Relaxed structures from a DFT study of Sn on Ru's site at the basal ⟨a⟩ edge dislocation in Ru (P63/mmc)

They can include metastable forms and reference structures, such as a clean host or a free molecule. Learned potentials proposed many of the starting structures, and made any amorphous part.

The defect in the perfect supercell (Ru255Sn), relaxed in PBEsol with the first 18 atoms held:
256
Lattice="21.528 0 0 10.764 16.9908 0 0 0 9.3219" pbc="T T T"
Ru 9.419 6.372 0.775
Ru 12.11 6.372 0.775
Ru 20.183 10.619 0.775
Ru 22.874 10.619 0.775
Ru 10.764 0 1.555
Ru 10.764 4.248 1.555
Ru 21.528 12.743 1.555
Ru 10.764 2.124 3.106
Ru 21.528 14.867 3.106
Ru 9.419 6.372 5.436
Ru 12.11 6.372 5.436
Ru 20.183 10.619 5.436
Ru 22.874 10.619 5.436
Ru 10.764 0 6.216
Ru 10.764 4.248 6.216
Ru 21.528 12.743 6.216
Ru 10.764 2.124 7.767
Ru 21.528 14.867 7.767
Ru 4.045 2.134 0.773
Ru 6.734 2.122 0.775
Ru 9.419 2.124 0.774
Ru 12.109 2.123 0.775
Ru 14.794 2.123 0.775
Ru 17.484 2.133 0.774
Ru 20.154 2.194 0.757
Ru 22.904 2.195 0.758
Ru 4.041 6.378 0.774
Ru 6.729 6.371 0.774
Ru 14.8 6.371 0.774
Ru 17.488 6.377 0.773
Ru 20.181 6.379 0.775
Ru 22.876 6.379 0.774
Ru 6.724 10.613 0.773
Ru 9.417 10.611 0.774
Ru 12.112 10.61 0.774
Ru 14.805 10.612 0.774
Ru 17.493 10.619 0.774
Ru 25.564 10.619 0.774
Ru 9.389 14.796 0.756
Ru 12.139 14.796 0.757
Ru 14.809 14.857 0.774
Ru 17.498 14.868 0.776
Ru 20.182 14.868 0.775
Ru 22.873 14.867 0.774
Ru 25.558 14.867 0.776
Ru 28.247 14.856 0.773
Sn 0.002 0 1.554
Ru 2.755 0 1.562
Ru 5.379 0.001 1.551
Ru 8.08 0 1.555
Ru 13.45 -0.001 1.554
Ru 8.077 4.246 1.554
Ru 13.453 4.246 1.554
Ru 21.529 4.248 1.553
Ru 2.706 4.267 1.558
Ru 5.388 4.251 1.554
Ru 16.142 4.251 1.554
Ru 18.825 4.267 1.558
Ru 5.383 8.495 1.555
Ru 8.073 8.489 1.555
Ru 10.765 8.502 1.554
Ru 13.457 8.488 1.554
Ru 16.147 8.494 1.555
Ru 18.838 8.502 1.554
Ru 21.529 8.489 1.556
Ru 24.22 8.502 1.555
Ru 8.061 12.722 1.558
Ru 10.766 12.742 1.553
Ru 13.469 12.723 1.557
Ru 16.152 12.739 1.554
Ru 18.841 12.744 1.554
Ru 24.217 12.744 1.554
Ru 26.906 12.739 1.554
Ru 26.915 16.989 1.551
Ru 29.541 16.989 1.56
Ru 2.693 2.129 3.104
Ru 5.386 2.127 3.106
Ru 8.074 2.125 3.104
Ru 13.454 2.124 3.104
Ru 16.143 2.126 3.105
Ru 18.836 2.129 3.105
Ru 21.529 2.193 3.137
Ru 5.383 6.372 3.105
Ru 8.073 6.37 3.105
Ru 10.765 6.367 3.104
Ru 13.456 6.369 3.105
Ru 16.145 6.371 3.105
Ru 18.836 6.372 3.104
Ru 21.529 6.379 3.106
Ru 24.22 6.372 3.104
Ru 8.072 10.617 3.105
Ru 10.764 10.611 3.106
Ru 13.457 10.617 3.104
Ru 16.148 10.618 3.105
Ru 18.838 10.621 3.106
Ru 21.528 10.623 3.104
Ru 24.219 10.62 3.105
Ru 26.909 10.618 3.106
Ru 10.765 14.795 3.138
Ru 13.457 14.86 3.104
Ru 16.149 14.864 3.104
Ru 18.839 14.866 3.104
Ru 24.218 14.865 3.104
Ru 26.907 14.863 3.106
Ru 29.601 14.86 3.104
Ru 1.388 0 3.929
Ru 4.043 0 3.883
Ru 6.733 -0.001 3.885
Ru 9.42 0 3.886
Ru 12.111 -0.001 3.885
Ru 14.797 0 3.884
Ru 17.489 -0.001 3.882
Ru 20.143 -0.001 3.927
Ru 4.038 4.248 3.884
Ru 6.731 4.247 3.885
Ru 9.419 4.247 3.886
Ru 12.11 4.246 3.886
Ru 14.8 4.246 3.885
Ru 17.491 4.248 3.882
Ru 20.174 4.268 3.89
Ru 22.885 4.268 3.891
Ru 6.729 8.493 3.885
Ru 9.419 8.488 3.884
Ru 12.111 8.488 3.884
Ru 14.802 8.492 3.884
Ru 17.493 8.497 3.884
Ru 20.183 8.502 3.885
Ru 22.875 8.502 3.884
Ru 25.565 8.496 3.885
Ru 9.409 12.722 3.89
Ru 12.12 12.722 3.891
Ru 14.803 12.742 3.883
Ru 17.494 12.743 3.885
Ru 20.184 12.744 3.886
Ru 22.874 12.744 3.886
Ru 25.563 12.743 3.885
Ru 28.256 12.742 3.884
Ru 1.352 2.136 5.437
Ru 4.041 2.125 5.433
Ru 6.731 2.124 5.435
Ru 9.419 2.123 5.436
Ru 12.109 2.122 5.436
Ru 14.797 2.122 5.435
Ru 17.487 2.126 5.432
Ru 20.178 2.136 5.437
Ru 4.039 6.374 5.435
Ru 6.728 6.37 5.435
Ru 14.801 6.369 5.434
Ru 17.49 6.373 5.434
Ru 20.181 6.38 5.437
Ru 22.875 6.38 5.437
Ru 6.725 10.616 5.434
Ru 9.418 10.61 5.436
Ru 12.112 10.61 5.437
Ru 14.803 10.616 5.434
Ru 17.492 10.621 5.434
Ru 25.564 10.621 5.435
Ru 9.414 14.853 5.437
Ru 12.115 14.853 5.437
Ru 14.806 14.864 5.433
Ru 17.495 14.867 5.435
Ru 20.183 14.868 5.436
Ru 22.872 14.868 5.436
Ru 25.561 14.867 5.434
Ru 28.251 14.865 5.433
Ru 0.001 0 6.21
Ru 2.686 -0.001 6.218
Ru 5.391 -0.001 6.216
Ru 8.076 0 6.216
Ru 13.454 -0.001 6.215
Ru 16.139 -0.001 6.214
Ru 18.845 -0.001 6.218
Ru 5.386 4.247 6.215
Ru 8.076 4.248 6.216
Ru 13.454 4.247 6.215
Ru 16.144 4.246 6.215
Ru 2.697 4.255 6.215
Ru 18.834 4.253 6.214
Ru 21.529 4.253 6.216
Ru 5.383 8.495 6.215
Ru 8.074 8.492 6.215
Ru 10.765 8.489 6.217
Ru 13.458 8.491 6.215
Ru 16.147 8.495 6.215
Ru 18.837 8.498 6.215
Ru 21.529 8.501 6.217
Ru 24.221 8.498 6.215
Ru 8.07 12.735 6.214
Ru 10.765 12.736 6.217
Ru 13.461 12.735 6.215
Ru 16.15 12.742 6.215
Ru 18.84 12.742 6.216
Ru 24.218 12.743 6.215
Ru 26.908 12.742 6.215
Ru 2.697 2.133 7.762
Ru 5.385 2.124 7.765
Ru 8.074 2.124 7.765
Ru 13.453 2.123 7.765
Ru 16.145 2.123 7.765
Ru 18.832 2.133 7.763
Ru 21.529 2.129 7.766
Ru 5.384 6.373 7.765
Ru 8.073 6.37 7.766
Ru 10.765 6.369 7.766
Ru 13.455 6.369 7.766
Ru 16.145 6.372 7.764
Ru 18.834 6.38 7.764
Ru 21.529 6.374 7.765
Ru 24.222 6.379 7.764
Ru 8.07 10.61 7.764
Ru 10.765 10.615 7.766
Ru 13.458 10.611 7.763
Ru 16.148 10.617 7.765
Ru 18.837 10.621 7.766
Ru 21.529 10.621 7.766
Ru 24.218 10.621 7.766
Ru 26.91 10.617 7.765
Ru 10.765 14.86 7.766
Ru 13.461 14.856 7.763
Ru 16.149 14.865 7.765
Ru 18.839 14.867 7.765
Ru 24.218 14.866 7.765
Ru 26.909 14.867 7.765
Ru 29.596 14.856 7.763
Ru 1.37 -0.001 8.493
Ru 4.038 -0.001 8.548
Ru 6.733 -0.001 8.544
Ru 9.418 0 8.546
Ru 12.111 -0.001 8.546
Ru 14.797 -0.001 8.545
Ru 17.492 -0.001 8.548
Ru 20.16 -0.001 8.492
Ru 6.729 4.248 8.546
Ru 9.42 4.247 8.546
Ru 12.11 4.246 8.547
Ru 14.801 4.247 8.545
Ru 4.041 4.252 8.545
Ru 17.488 4.251 8.545
Ru 20.182 4.269 8.533
Ru 22.877 4.268 8.533
Ru 6.727 8.492 8.545
Ru 9.419 8.487 8.546
Ru 12.11 8.487 8.546
Ru 14.803 8.492 8.546
Ru 17.491 8.498 8.546
Ru 20.183 8.503 8.546
Ru 22.875 8.502 8.546
Ru 25.566 8.499 8.545
Ru 9.417 12.72 8.533
Ru 12.113 12.721 8.533
Ru 14.805 12.738 8.546
Ru 17.494 12.743 8.546
Ru 20.184 12.744 8.546
Ru 22.874 12.744 8.546
Ru 25.565 12.742 8.546
Ru 28.253 12.738 8.545
